Relaxed structures from a DFT study of O on C's site at the 90° Shockley partial in C (Fd-3m)

They can include metastable forms and reference structures, such as a clean host or a free molecule. Learned potentials proposed many of the starting structures, and made any amorphous part.

The defect in the dipole's cell (C575O), relaxed in r2SCAN with forces of up to 0.21 eV/Å left:
576
Lattice="12.3639 -12.4029 0.0097 13.8274 12.4029 -0.0127 0 0 10.0687" pbc="T T T"
C 12.919 -10.569 0.012
C 14.333 -10.036 0.015
C 9.904 -8.528 0.011
C 14.275 -8.491 0.011
C 11.358 -7.994 0.011
C 15.7 -7.958 0.008
C 6.916 -6.467 0.013
C 11.337 -6.441 0.01
C 15.69 -6.431 0.007
C 8.391 -5.931 0.005
C 12.798 -5.924 0.01
C 12.821 -4.379 0.01
C 17.153 -4.402 0.008
C 14.289 -3.869 0.01
C 18.6 -3.917 0.018
C 5.401 -3.85 0.004
C 9.897 -3.844 0.007
C 18.647 -2.387 0.04
C 9.961 -2.289 0.01
C 14.359 -2.327 0.011
C 2.359 -1.814 0.012
C 11.48 -1.79 0.01
C 15.83 -1.825 0.01
C 15.961 -0.28 0.009
C 2.193 -0.246 0.029
C 11.631 -0.244 0.02
C 17.472 0.206 0
C 0.703 0.264 0.01
C 4.979 0.318 0.045
C 13.118 0.261 0.01
C 17.665 1.749 0.011
C 13.255 1.806 0.01
C 22.354 1.755 0.004
C 4.832 1.894 0.006
C 8.998 1.929 0.017
C 14.744 2.315 0.01
C 23.798 2.325 0.001
C 10.432 2.377 0.006
C 19.256 3.812 0.024
C 10.487 3.902 0.002
C 14.816 3.86 0.007
C 20.748 4.344 0.009
C 11.934 4.395 0.002
C 16.3 4.366 0.009
C 11.956 5.927 -0.002
C 16.318 5.922 0.004
C 9.079 6.442 -0.001
C 13.401 6.44 -0.002
C 17.788 6.441 0.004
C 9.074 7.956 0.006
C 13.383 7.982 -0.007
C 17.768 8.008 -0.002
C 14.821 8.506 -0.005
C 14.755 10.052 -0.007
C 20.077 -1.92 0.109
C 19.227 2.231 0.054
C 8.777 0.447 0.174
C 20.39 -0.434 0.483
C 7.273 0.458 0.842
C 21.899 -0.445 1.109
C 6.946 1.945 1.138
C 7.662 -3.815 1.235
C 7.674 -2.234 1.204
C 24.735 0.244 1.237
C 8.327 2.476 1.247
C 5.481 4.46 1.229
C 12.649 8.492 1.249
C 12.59 10.033 1.242
C 14.001 10.567 1.247
C 13.851 12.137 1.246
C 10.744 -10.589 1.264
C 12.171 -10.052 1.269
C 12.104 -8.505 1.269
C 16.424 -8.468 1.26
C 9.143 -8.029 1.27
C 13.542 -7.981 1.269
C 9.126 -6.452 1.266
C 13.524 -6.439 1.268
C 17.843 -6.437 1.252
C 19.286 -5.955 1.261
C 6.177 -5.941 1.272
C 10.601 -5.927 1.269
C 14.971 -5.923 1.266
C 19.294 -4.456 1.271
C 10.618 -4.366 1.268
C 14.994 -4.389 1.267
C 6.169 -4.349 1.26
C 20.725 -3.969 1.299
C 12.104 -3.86 1.27
C 16.445 -3.89 1.266
C 20.726 -2.476 1.332
C 16.504 -2.354 1.269
C 3.129 -2.321 1.273
C 12.173 -2.313 1.272
C 17.952 -1.876 1.279
C 22.121 -1.945 1.253
C 4.589 -1.761 1.282
C 13.662 -1.806 1.27
C 9.265 -1.74 1.251
C 13.789 -0.261 1.271
C 18.068 -0.316 1.268
C 4.435 -0.199 1.342
C 9.517 -0.19 1.313
C 15.273 0.245 1.265
C 2.889 0.293 1.301
C 10.975 0.282 1.286
C 19.883 1.7 1.349
C 11.103 1.831 1.27
C 15.438 1.789 1.271
C 2.71 1.856 1.267
C 21.528 2.217 1.271
C 12.566 2.33 1.269
C 16.963 2.287 1.276
C 4.099 2.405 1.258
C 17.024 3.841 1.272
C 21.487 3.815 1.263
C 12.637 3.871 1.263
C 8.347 3.961 1.254
C 18.522 4.342 1.281
C 9.785 4.426 1.257
C 14.102 4.38 1.264
C 9.8 5.937 1.258
C 14.125 5.925 1.259
C 18.531 5.924 1.267
C 11.238 6.44 1.255
C 15.586 6.442 1.26
C 11.225 7.965 1.251
C 15.566 7.995 1.256
C 17.02 8.527 1.257
C 19.521 0.159 1.503
C 7.371 -0.159 2.317
C 22.515 0.195 2.428
C 6.205 2.471 2.434
C 12.923 -10.568 2.528
C 14.334 -10.034 2.532
C 9.904 -8.529 2.526
C 14.275 -8.493 2.527
C 11.358 -7.996 2.526
C 15.699 -7.967 2.524
C 6.917 -6.466 2.529
C 11.338 -6.442 2.526
C 15.687 -6.441 2.523
C 8.39 -5.926 2.522
C 12.798 -5.926 2.527
C 17.123 -5.937 2.517
C 12.82 -4.38 2.527
C 17.138 -4.427 2.522
C 8.395 -4.341 2.513
C 18.577 -3.963 2.523
C 14.286 -3.872 2.526
C 5.432 -3.819 2.524
C 9.892 -3.837 2.528
C 18.594 -2.478 2.535
C 22.833 -2.411 2.512
C 9.944 -2.278 2.533
C 14.354 -2.33 2.527
C 5.39 -2.22 2.515
C 2.351 -1.817 2.525
C 11.472 -1.786 2.536
C 15.816 -1.832 2.526
C 7.021 -1.699 2.452
C 15.936 -0.282 2.523
C 24.046 -0.294 2.472
C 2.188 -0.246 2.534
C 17.394 0.189 2.504
C 0.709 0.264 2.516
C 13.114 0.262 2.541
C 13.254 1.807 2.531
C 22.341 1.759 2.497
C 4.807 1.942 2.525
C 8.967 1.878 2.517
C 14.743 2.315 2.529
C 23.797 2.32 2.506
C 10.417 2.353 2.525
C 10.479 3.89 2.519
C 14.816 3.861 2.525
C 6.202 3.967 2.47
C 20.752 4.346 2.527
C 11.931 4.388 2.52
C 16.301 4.369 2.527
C 7.632 4.454 2.506
C 11.954 5.922 2.515
C 16.32 5.927 2.521
C 7.64 5.952 2.514
C 9.085 6.433 2.52
C 13.4 6.438 2.516
C 17.795 6.45 2.522
C 9.084 7.935 2.528
C 13.383 7.98 2.51
C 17.778 8.026 2.516
C 10.505 8.463 2.512
C 14.82 8.504 2.512
C 14.753 10.05 2.508
C 11.855 10.544 2.497
C 19.977 -1.952 2.624
C 11.621 -0.242 2.553
C 8.824 0.318 2.555
C 17.649 1.742 2.553
C 19.243 2.239 2.59
C 19.258 3.816 2.557
C 5.028 0.445 2.697
C 19.645 -0.463 2.922
C 6.52 0.453 3.376
C 18.142 -0.45 3.632
C 21.968 -0.322 3.703
C 24.74 0.245 3.745
C 6.848 1.933 3.67
C 10.74 -10.59 3.778
C 12.169 -10.053 3.785
C 12.103 -8.507 3.786
C 16.422 -8.464 3.787
C 9.156 -8.011 3.786
C 13.541 -7.983 3.786
C 9.135 -6.445 3.782
C 13.523 -6.441 3.786
C 17.844 -6.438 3.772
C 19.286 -5.951 3.782
C 6.177 -5.942 3.788
C 10.605 -5.923 3.785
C 14.968 -5.927 3.784
C 19.294 -4.45 3.787
C 6.169 -4.352 3.781
C 10.621 -4.366 3.785
C 14.99 -4.396 3.785
C 20.732 -3.97 3.795
C 12.106 -3.86 3.786
C 16.437 -3.903 3.782
C 7.658 -3.816 3.771
C 20.725 -2.469 3.813
C 16.49 -2.378 3.784
C 3.119 -2.33 3.78
C 12.177 -2.314 3.789
C 7.666 -2.231 3.753
C 17.924 -1.934 3.768
C 22.101 -1.901 3.754
C 4.557 -1.763 3.778
C 13.667 -1.806 3.788
C 9.226 -1.741 3.812
C 13.802 -0.261 3.794
C 4.285 -0.192 3.839
C 15.286 0.244 3.785
C 2.839 0.287 3.804
C 10.926 0.289 3.823
C 20.13 1.72 3.844
C 11.094 1.832 3.791
C 15.44 1.79 3.79
C 2.705 1.859 3.785
C 12.565 2.328 3.787
C 16.958 2.289 3.79
C 21.585 2.289 3.786
C 4.098 2.42 3.785
C 8.291 2.394 3.758
C 17.024 3.843 3.788
C 21.523 3.846 3.781
C 8.329 3.922 3.765
C 12.636 3.871 3.782
C 18.522 4.347 3.797
C 9.777 4.404 3.774
C 14.103 4.379 3.782
C 5.483 4.455 3.75
C 9.797 5.92 3.774
C 14.125 5.924 3.777
C 18.53 5.925 3.785
C 11.238 6.43 3.772
C 15.585 6.44 3.778
C 11.229 7.955 3.766
C 15.564 7.992 3.773
C 12.652 8.49 3.766
C 17.016 8.522 3.773
C 12.596 10.034 3.759
C 14.007 10.567 3.764
C 13.86 12.138 3.755
C 9.371 -0.195 3.861
C 20.519 0.168 3.918
C 6.428 -0.178 4.831
C 12.919 -10.569 5.048
C 9.908 -8.526 5.046
C 14.275 -8.492 5.046
C 11.36 -7.993 5.046
C 15.699 -7.959 5.043
C 6.918 -6.466 5.048
C 11.338 -6.441 5.045
C 15.688 -6.433 5.042
C 8.393 -5.93 5.039
C 12.799 -5.924 5.045
C 17.13 -5.927 5.035
C 8.4 -4.351 5.029
C 12.821 -4.378 5.046
C 17.149 -4.409 5.04
C 14.289 -3.87 5.045
C 18.595 -3.928 5.045
C 5.401 -3.849 5.039
C 9.898 -3.843 5.042
C 18.635 -2.403 5.046
C 22.834 -2.425 5.012
C 5.342 -2.293 5.028
C 9.962 -2.288 5.046
C 14.36 -2.327 5.046
C 2.359 -1.814 5.048
C 11.482 -1.789 5.047
C 15.831 -1.831 5.04
C 6.796 -1.725 4.963
C 15.999 -0.288 5.018
C 24.09 -0.289 5.001
C 17.54 0.193 4.984
C 22.648 0.188 4.955
C 0.703 0.265 5.048
C 13.124 0.261 5.05
C 17.695 1.737 5.022
C 13.258 1.806 5.048
C 22.37 1.757 5.032
C 4.832 1.893 5.04
C 14.748 2.313 5.047
C 23.805 2.327 5.035
C 10.432 2.376 5.043
C 6.206 2.451 4.967
C 10.487 3.901 5.038
C 14.818 3.858 5.043
C 6.197 3.957 5
C 20.755 4.345 5.041
C 7.631 4.444 5.021
C 11.934 4.395 5.038
C 16.303 4.364 5.044
C 7.639 5.947 5.027
C 11.957 5.926 5.034
C 16.319 5.921 5.039
C 9.085 6.427 5.032
C 13.401 6.44 5.034
C 17.789 6.441 5.041
C 9.084 7.929 5.034
C 13.384 7.982 5.029
C 17.768 8.008 5.034
C 10.507 8.457 5.017
C 14.821 8.506 5.031
C 14.756 10.053 5.029
C 11.86 10.541 5.011
C 14.332 -10.036 5.05
C 20.085 -1.96 5.085
C 2.193 -0.246 5.066
C 11.634 -0.244 5.059
C 4.979 0.317 5.08
C 8.998 1.929 5.053
C 19.261 2.215 5.065
C 19.268 3.807 5.053
C 8.776 0.447 5.21
C 20.409 -0.474 5.278
C 7.273 0.458 5.877
C 21.905 -0.449 6.081
C 7.674 -2.234 6.239
C 6.946 1.945 6.173
C 10.741 -10.59 6.302
C 12.169 -10.052 6.306
C 12.104 -8.506 6.304
C 16.424 -8.467 6.295
C 9.144 -8.032 6.304
C 13.542 -7.981 6.304
C 9.127 -6.453 6.301
C 13.525 -6.438 6.303
C 17.842 -6.435 6.288
C 19.284 -5.953 6.296
C 6.179 -5.943 6.306
C 10.602 -5.928 6.304
C 14.973 -5.921 6.301
C 19.294 -4.452 6.302
C 10.619 -4.366 6.304
C 14.997 -4.386 6.302
C 6.17 -4.35 6.295
C 20.735 -3.993 6.309
C 12.106 -3.859 6.305
C 16.45 -3.886 6.3
C 7.662 -3.816 6.27
C 20.743 -2.52 6.312
C 3.129 -2.321 6.308
C 12.177 -2.313 6.308
C 16.515 -2.349 6.3
C 17.964 -1.871 6.297
C 22.124 -1.947 6.262
C 4.589 -1.761 6.317
C 13.672 -1.805 6.306
C 9.265 -1.741 6.286
C 13.812 -0.263 6.305
C 18.125 -0.327 6.278
C 9.518 -0.19 6.349
C 19.586 0.094 6.31
C 15.324 0.244 6.297
C 24.728 0.244 6.279
C 2.889 0.293 6.337
C 10.976 0.282 6.322
C 11.104 1.831 6.306
C 15.459 1.784 6.302
C 2.71 1.856 6.302
C 21.533 2.208 6.299
C 12.569 2.329 6.304
C 16.986 2.274 6.303
C 4.099 2.405 6.293
C 8.327 2.476 6.283
C 17.034 3.832 6.301
C 21.489 3.811 6.295
C 12.638 3.871 6.299
C 8.347 3.961 6.291
C 18.53 4.33 6.312
C 9.786 4.425 6.295
C 14.104 4.379 6.299
C 5.481 4.461 6.264
C 9.801 5.935 6.295
C 14.126 5.925 6.294
C 18.534 5.919 6.301
C 11.238 6.44 6.291
C 15.586 6.441 6.295
C 11.226 7.966 6.286
C 15.566 7.994 6.291
C 12.649 8.493 6.285
C 17.02 8.527 6.292
C 12.589 10.034 6.278
C 14 10.567 6.284
C 13.847 12.137 6.287
C 4.434 -0.199 6.377
C 19.922 1.663 6.355
O 20.054 -0.582 7.433
C 7.371 -0.159 7.352
C 8.395 -4.342 7.547
C 22.822 -2.401 7.545
C 5.39 -2.221 7.549
C 20.025 -1.978 7.536
C 7.021 -1.699 7.486
C 24.02 -0.296 7.516
C 22.454 0.193 7.476
C 22.319 1.75 7.537
C 23.787 2.314 7.544
C 6.205 2.472 7.469
C 6.202 3.968 7.505
C 7.632 4.457 7.541
C 7.639 5.957 7.55
C 13.381 7.981 7.546
C 17.779 8.024 7.549
C 10.499 8.471 7.547
C 14.818 8.504 7.547
C 14.751 10.051 7.544
C 11.846 10.547 7.533
C 12.921 -10.568 7.564
C 14.334 -10.033 7.567
C 9.899 -8.534 7.561
C 14.276 -8.492 7.562
C 11.356 -7.998 7.562
C 15.701 -7.964 7.559
C 6.916 -6.47 7.563
C 11.337 -6.443 7.561
C 15.69 -6.435 7.558
C 8.389 -5.929 7.556
C 12.799 -5.925 7.562
C 17.129 -5.928 7.552
C 12.823 -4.378 7.562
C 17.147 -4.411 7.558
C 14.293 -3.868 7.562
C 18.585 -3.934 7.56
C 5.433 -3.82 7.558
C 9.892 -3.838 7.562
C 18.617 -2.424 7.559
C 9.945 -2.279 7.567
C 14.367 -2.325 7.564
C 2.35 -1.816 7.561
C 11.475 -1.786 7.57
C 15.844 -1.823 7.565
C 15.99 -0.281 7.567
C 2.186 -0.246 7.57
C 11.626 -0.243 7.584
C 17.512 0.206 7.579
C 0.705 0.264 7.553
C 8.823 0.318 7.589
C 13.126 0.262 7.572
C 17.684 1.741 7.586
C 13.261 1.806 7.562
C 4.807 1.943 7.559
C 8.967 1.879 7.551
C 19.247 2.195 7.616
C 14.752 2.312 7.56
C 10.417 2.354 7.56
C 19.267 3.796 7.585
C 10.478 3.891 7.554
C 14.82 3.859 7.557
C 20.752 4.337 7.56
C 11.931 4.389 7.555
C 16.306 4.363 7.558
C 11.953 5.923 7.551
C 16.322 5.924 7.553
C 9.082 6.438 7.557
C 13.4 6.438 7.551
C 17.797 6.446 7.555
C 9.08 7.944 7.561
C 5.028 0.446 7.731
C 6.52 0.454 8.41
C 6.849 1.934 8.704
C 10.732 -10.592 8.814
C 12.165 -10.055 8.82
C 12.102 -8.507 8.821
C 16.423 -8.461 8.821
C 9.15 -8.018 8.822
C 13.541 -7.982 8.821
C 9.131 -6.449 8.817
C 13.525 -6.439 8.82
C 17.846 -6.432 8.807
C 6.177 -5.945 8.821
C 10.603 -5.925 8.819
C 14.973 -5.922 8.818
C 19.286 -5.94 8.816
C 6.169 -4.353 8.814
C 10.621 -4.367 8.819
C 14.997 -4.387 8.82
C 19.293 -4.432 8.823
C 12.107 -3.86 8.82
C 16.452 -3.886 8.82
C 20.72 -3.938 8.828
C 7.657 -3.817 8.805
C 16.519 -2.355 8.826
C 20.713 -2.414 8.844
C 3.119 -2.33 8.813
C 12.179 -2.314 8.822
C 7.666 -2.231 8.787
C 17.985 -1.865 8.836
C 22.086 -1.885 8.8
C 4.557 -1.763 8.812
C 13.672 -1.805 8.821
C 9.226 -1.741 8.845
C 13.808 -0.26 8.823
C 21.877 -0.33 8.781
C 15.297 0.246 8.82
C 24.721 0.244 8.783
C 2.839 0.287 8.838
C 11.094 1.831 8.824
C 15.445 1.79 8.822
C 2.706 1.86 8.819
C 12.567 2.327 8.818
C 16.962 2.289 8.827
C 21.563 2.272 8.828
C 4.099 2.421 8.819
C 8.291 2.395 8.792
C 17.025 3.841 8.821
C 21.511 3.835 8.818
C 8.329 3.925 8.799
C 12.637 3.871 8.814
C 18.523 4.339 8.829
C 9.776 4.408 8.81
C 14.104 4.378 8.814
C 5.485 4.459 8.784
C 9.794 5.928 8.811
C 14.126 5.924 8.81
C 18.531 5.922 8.816
C 11.235 6.434 8.807
C 15.585 6.439 8.811
C 11.223 7.961 8.802
C 15.564 7.991 8.806
C 12.648 8.492 8.801
C 17.016 8.522 8.806
C 12.588 10.035 8.795
C 14.002 10.568 8.799
C 13.852 12.137 8.791
C 18.126 -0.371 8.857
C 4.286 -0.191 8.873
C 9.371 -0.195 8.893
C 10.927 0.289 8.855
C 20.078 1.692 8.92
C 20.363 0.211 9.209
C 6.428 -0.177 9.864
C 6.796 -1.725 9.997
C 24.07 -0.29 10.037
C 22.608 0.187 10.01
C 6.207 2.452 10
C 6.198 3.958 10.033
C 11.85 10.543 10.048
C 17.132 -5.923 10.069
C 8.4 -4.351 10.063
C 22.822 -2.418 10.056
C 5.342 -2.293 10.062
C 7.631 4.447 10.054
C 7.638 5.952 10.06
C 10.501 8.466 10.055
